Relaxed structures: Im-3m Nb(110) on I4/mmm WSi2(001)

12 cells of Nb(110) on 9 of WSi2(001), with [3-3-1] along [120]; the film is strained by +0.9% and −0.5% in the plane and −0.2% along its normal. The learned potential PET-MAD placed the film on the substrate, for up to three pairs of terminations. DFT then relaxed up to 6 Å on each side of the interface, with the rest of the substrate held and the rest of the film rigid, and the same atoms of each slab alone.

The interface (Nb60Si54W27), relaxed in r2SCAN+rVV10:
141
Lattice="3.2036 6.4072 0 -12.8144 3.2036 0 0 0 34.56" pbc="T T F"
Si -4.8 1.6 6.526
Si -1.596 1.6 6.526
Si -11.207 4.804 6.526
Si -8.003 4.804 6.526
Si -4.8 4.804 6.526
Si -1.596 4.804 6.526
Si 1.607 4.804 6.526
Si -8.003 8.007 6.526
Si -4.8 8.007 6.526
W -12.812 3.203 7.803
W -9.608 3.203 7.803
W -6.405 3.203 7.803
W -3.201 3.203 7.803
W 0.003 3.203 7.803
W -9.608 6.406 7.803
W -6.405 6.406 7.803
W -3.201 6.407 7.803
W 0.003 6.407 7.803
Si -4.802 1.6 9.054
Si -1.598 1.6 9.054
Si -11.209 4.804 9.054
Si -8.005 4.804 9.054
Si -4.802 4.804 9.054
Si -1.598 4.804 9.054
Si 1.605 4.804 9.054
Si -8.005 8.007 9.054
Si -4.802 8.007 9.054
Si -12.813 3.203 10.359
Si -9.61 3.203 10.359
Si -6.406 3.203 10.359
Si -3.202 3.203 10.359
Si 0.001 3.203 10.359
Si -9.61 6.406 10.359
Si -6.406 6.406 10.359
Si -3.202 6.406 10.359
Si 0.001 6.406 10.359
W -4.805 1.602 11.649
W -1.602 1.602 11.649
W -11.213 4.805 11.649
W -8.009 4.805 11.649
W -4.805 4.805 11.649
W -1.602 4.805 11.649
W 1.602 4.805 11.649
W -8.009 8.009 11.649
W -4.805 8.009 11.649
Si -9.615 3.201 12.911
Si -6.412 3.204 12.946
Si -9.606 6.407 12.946
Si -6.403 6.41 12.91
Si -3.198 6.411 12.94
Si 3.198 6.403 12.941
Si -3.203 3.197 12.959
Si 0 3.211 12.959
Si 0 6.407 12.96
Si -8.01 4.806 14.245
Si -8.028 8.009 14.226
Si -4.787 8.009 14.226
Si -4.787 1.625 14.305
Si -1.577 1.62 14.306
Si -11.217 4.839 14.257
Si -4.802 4.772 14.256
Si -1.628 4.788 14.306
Si 1.583 4.783 14.306
W -9.623 3.211 15.431
W -6.395 6.399 15.43
W -3.216 6.416 15.493
W -9.599 9.602 15.495
W -6.429 3.21 15.572
W -9.59 6.401 15.572
W -0.001 6.407 15.552
W -3.235 3.215 15.734
W 0.029 3.192 15.734
Si -1.68 1.474 16.801
Si -11.172 4.577 16.757
Si -8.009 4.805 16.827
Si -1.527 4.935 16.8
Si -4.848 5.037 16.758
Si -7.747 7.927 16.777
Si -5.067 8.089 16.776
Si -5.084 1.576 16.884
Si 1.876 4.832 16.883
Nb -0.326 0.599 18.731
Nb -10.039 3.105 18.715
Nb -1.604 3.206 18.743
Nb -2.881 5.814 18.73
Nb -5.983 6.511 18.717
Nb -3.571 1.265 18.79
Nb -4.83 3.717 18.836
Nb 0.363 5.146 18.789
Nb -11.191 5.898 18.835
Nb -6.921 2.036 18.868
Nb -9.102 7.581 18.866
Nb -8.012 4.808 19.329
Nb -2.114 0.969 21.146
Nb -11.743 3.429 21.122
Nb -1.093 5.443 21.146
Nb -4.278 6.186 21.122
Nb -5.331 1.639 21.171
Nb -8.55 2.484 21.198
Nb -0.012 2.846 21.16
Nb -3.195 3.566 21.16
Nb 2.124 4.773 21.17
Nb -7.472 7.131 21.197
Nb -6.346 4.334 21.279
Nb -9.675 5.282 21.279
Nb -0.535 0.536 23.473
Nb -3.739 1.337 23.473
Nb -6.943 2.138 23.473
Nb -10.146 2.939 23.473
Nb -1.603 3.206 23.473
Nb -4.807 4.007 23.473
Nb -8.011 4.808 23.473
Nb 0.532 5.074 23.473
Nb -11.214 5.608 23.473
Nb -2.671 5.875 23.473
Nb -5.875 6.676 23.473
Nb -9.078 7.477 23.473
Nb -2.138 0.939 25.813
Nb -5.342 1.74 25.813
Nb -8.545 2.541 25.813
Nb -0.002 2.808 25.813
Nb -11.749 3.342 25.813
Nb -3.206 3.609 25.813
Nb -6.41 4.41 25.813
Nb 2.133 4.677 25.813
Nb -9.613 5.211 25.813
Nb -1.07 5.478 25.813
Nb -4.274 6.279 25.813
Nb -7.478 7.08 25.813
Nb -0.54 0.541 28.033
Nb -3.744 1.342 28.033
Nb -6.947 2.143 28.033
Nb -10.151 2.944 28.033
Nb -1.608 3.211 28.033
Nb -4.812 4.012 28.033
Nb -8.015 4.813 28.033
Nb 0.528 5.08 28.033
Nb -11.219 5.614 28.033
Nb -2.676 5.88 28.033
Nb -5.879 6.681 28.033
Nb -9.083 7.482 28.033

The strained slab of Im-3m Nb(110) alone (Nb60), relaxed in r2SCAN+rVV10:
60
Lattice="3.2036 6.4072 0 -12.8144 3.2036 0 0 0 22.4" pbc="T T F"
Nb -0.55 0.531 6.638
Nb -3.753 1.334 6.638
Nb -6.956 2.135 6.637
Nb -10.16 2.934 6.638
Nb -1.616 3.206 6.638
Nb -4.82 4.006 6.638
Nb -8.025 4.805 6.638
Nb 0.519 5.071 6.637
Nb -11.227 5.606 6.638
Nb -2.685 5.875 6.637
Nb -5.888 6.675 6.638
Nb -9.092 7.473 6.638
Nb -2.145 0.934 8.871
Nb -5.348 1.736 8.871
Nb -8.552 2.536 8.871
Nb -0.009 2.803 8.871
Nb -11.755 3.336 8.871
Nb -3.212 3.605 8.871
Nb -6.416 4.405 8.871
Nb 2.127 4.671 8.871
Nb -9.62 5.205 8.871
Nb -1.077 5.473 8.871
Nb -4.28 6.274 8.872
Nb -7.484 7.074 8.871
Nb -0.536 0.534 11.201
Nb -3.739 1.335 11.201
Nb -6.943 2.136 11.201
Nb -10.146 2.937 11.201
Nb -1.603 3.204 11.201
Nb -4.807 4.005 11.201
Nb -8.011 4.806 11.201
Nb 0.532 5.073 11.201
Nb -11.214 5.607 11.201
Nb -2.671 5.874 11.201
Nb -5.875 6.675 11.201
Nb -9.079 7.476 11.201
Nb -2.138 0.938 13.541
Nb -5.342 1.739 13.541
Nb -8.546 2.54 13.541
Nb -0.003 2.807 13.541
Nb -11.749 3.341 13.541
Nb -3.206 3.607 13.541
Nb -6.41 4.408 13.541
Nb 2.133 4.675 13.541
Nb -9.613 5.209 13.541
Nb -1.071 5.476 13.541
Nb -4.274 6.277 13.541
Nb -7.478 7.078 13.541
Nb -0.54 0.54 15.761
Nb -3.744 1.34 15.761
Nb -6.947 2.141 15.761
Nb -10.151 2.942 15.761
Nb -1.608 3.209 15.761
Nb -4.812 4.01 15.761
Nb -8.015 4.811 15.761
Nb 0.528 5.078 15.761
Nb -11.219 5.612 15.761
Nb -2.676 5.879 15.761
Nb -5.88 6.68 15.761
Nb -9.083 7.481 15.761
